Relaxed structures: I4/mmm Hf3Te2(001) on Fm-3m Pd(100)

5 cells of Hf3Te2(001) on 9 of Pd(100), with [120] along [011]; the film is strained by +0.5% and +0.5% in the plane and −0.1% along its normal. The learned potential PET-MAD placed the film on the substrate, for up to three pairs of terminations. DFT then relaxed up to 6 Å on each side of the interface, with the rest of the substrate held and the rest of the film rigid, and the same atoms of each slab alone.

The interface (30 Hf, 54 Pd and 20 Te atoms), relaxed in r2SCAN+rVV10:
104
Lattice="8.2673 0 0 0 8.2673 0 0 0 40.32" pbc="T T F"
Pd 1.38 1.379 6.732
Pd 4.136 1.379 6.732
Pd 6.891 1.379 6.732
Pd 1.38 4.134 6.732
Pd 4.136 4.134 6.732
Pd 6.891 4.134 6.732
Pd 1.38 6.89 6.732
Pd 4.136 6.89 6.732
Pd 6.891 6.89 6.732
Pd 0.001 0 8.651
Pd 2.757 0 8.651
Pd 5.512 0 8.651
Pd 0.001 2.756 8.651
Pd 2.757 2.756 8.651
Pd 5.512 2.756 8.651
Pd 0.001 5.512 8.651
Pd 2.757 5.512 8.651
Pd 5.512 5.512 8.651
Pd 1.379 1.379 10.583
Pd 4.135 1.379 10.583
Pd 6.891 1.379 10.583
Pd 1.379 4.135 10.583
Pd 4.135 4.135 10.583
Pd 6.891 4.135 10.583
Pd 1.379 6.89 10.583
Pd 4.135 6.89 10.583
Pd 6.891 6.89 10.583
Pd 5.519 0.012 12.519
Pd 2.746 2.761 12.515
Pd 5.512 2.774 12.507
Pd 8.256 2.76 12.508
Pd 0.003 5.502 12.511
Pd 2.766 5.505 12.518
Pd 5.527 5.518 12.511
Pd 2.757 8.263 12.508
Pd 8.263 8.26 12.515
Pd 1.351 1.349 14.447
Pd 4.109 1.404 14.441
Pd 6.884 1.443 14.437
Pd 1.33 4.122 14.441
Pd 4.187 4.143 14.44
Pd 6.906 6.853 14.444
Pd 1.403 6.863 14.461
Pd 4.159 6.909 14.455
Pd 6.89 4.15 14.568
Pd 5.53 0.137 16.295
Pd 2.641 2.744 16.307
Pd 2.876 5.466 16.321
Pd 8.252 8.17 16.331
Pd 8.221 2.717 16.588
Pd 5.452 2.822 16.602
Pd 0.075 5.487 16.597
Pd 5.556 5.607 16.606
Pd 2.758 8.254 16.589
Te 6.893 4.214 18.52
Te 0.321 0.951 18.604
Te 3.626 2.547 18.611
Te 1.904 5.934 18.597
Te 5.204 7.497 18.609
Hf 2.766 0.1 19.837
Hf 6.085 1.731 19.821
Hf 1.123 3.421 19.815
Hf 4.402 5.042 19.818
Hf 7.707 6.718 19.814
Hf 6.898 4.23 21.527
Hf 0.273 0.929 21.563
Hf 3.595 2.588 21.566
Hf 1.928 5.872 21.56
Hf 5.255 7.528 21.566
Hf 2.763 0.096 23.254
Hf 6.07 1.75 23.254
Hf 1.109 3.403 23.254
Hf 4.417 5.056 23.254
Hf 7.723 6.71 23.254
Te 0.28 0.921 24.564
Te 3.587 2.575 24.564
Te 6.894 4.228 24.564
Te 1.934 5.882 24.564
Te 5.24 7.535 24.564
Te 2.76 0.094 27.658
Te 6.067 1.748 27.658
Te 1.107 3.401 27.658
Te 4.414 5.055 27.658
Te 7.721 6.708 27.658
Hf 0.283 0.921 28.969
Hf 3.59 2.575 28.969
Hf 6.897 4.228 28.969
Hf 1.937 5.882 28.969
Hf 5.244 7.535 28.969
Hf 2.764 0.093 30.662
Hf 6.071 1.747 30.662
Hf 1.111 3.4 30.662
Hf 4.418 5.054 30.662
Hf 7.724 6.707 30.662
Hf 0.285 0.921 32.341
Hf 3.592 2.575 32.341
Hf 6.899 4.228 32.341
Hf 1.938 5.881 32.341
Hf 5.245 7.535 32.341
Te 2.765 0.093 33.657
Te 6.072 1.747 33.657
Te 1.112 3.4 33.657
Te 4.419 5.053 33.657
Te 7.726 6.707 33.657

The strained slab of I4/mmm Hf3Te2(001) alone (30 Hf and 20 Te atoms), relaxed in r2SCAN+rVV10:
50
Lattice="8.2673 0 0 0 8.2673 0 0 0 28.8" pbc="T T F"
Te 0.283 0.938 6.828
Te 3.59 2.591 6.828
Te 6.897 4.244 6.828
Te 1.937 5.898 6.828
Te 5.244 7.551 6.828
Hf 2.763 0.111 8.157
Hf 6.07 1.764 8.157
Hf 1.11 3.418 8.157
Hf 4.417 5.071 8.157
Hf 7.724 6.724 8.157
Hf 0.283 0.937 9.84
Hf 3.59 2.59 9.84
Hf 6.896 4.244 9.84
Hf 1.936 5.897 9.84
Hf 5.243 7.551 9.84
Hf 2.763 0.111 11.543
Hf 6.07 1.764 11.543
Hf 1.109 3.418 11.543
Hf 4.416 5.071 11.543
Hf 7.723 6.725 11.543
Te 0.28 0.936 12.853
Te 3.587 2.59 12.853
Te 6.894 4.243 12.853
Te 1.933 5.896 12.853
Te 5.24 7.55 12.853
Te 2.76 0.109 15.947
Te 6.067 1.763 15.947
Te 1.107 3.416 15.947
Te 4.414 5.069 15.947
Te 7.721 6.723 15.947
Hf 0.283 0.936 17.258
Hf 3.59 2.59 17.258
Hf 6.897 4.243 17.258
Hf 1.937 5.896 17.258
Hf 5.244 7.55 17.258
Hf 2.764 0.108 18.951
Hf 6.071 1.762 18.951
Hf 1.111 3.415 18.951
Hf 4.418 5.069 18.951
Hf 7.724 6.722 18.951
Hf 0.285 0.936 20.63
Hf 3.592 2.589 20.63
Hf 6.899 4.243 20.63
Hf 1.938 5.896 20.63
Hf 5.245 7.55 20.63
Te 2.765 0.108 21.947
Te 6.072 1.761 21.947
Te 1.112 3.415 21.947
Te 4.419 5.068 21.947
Te 7.726 6.722 21.947
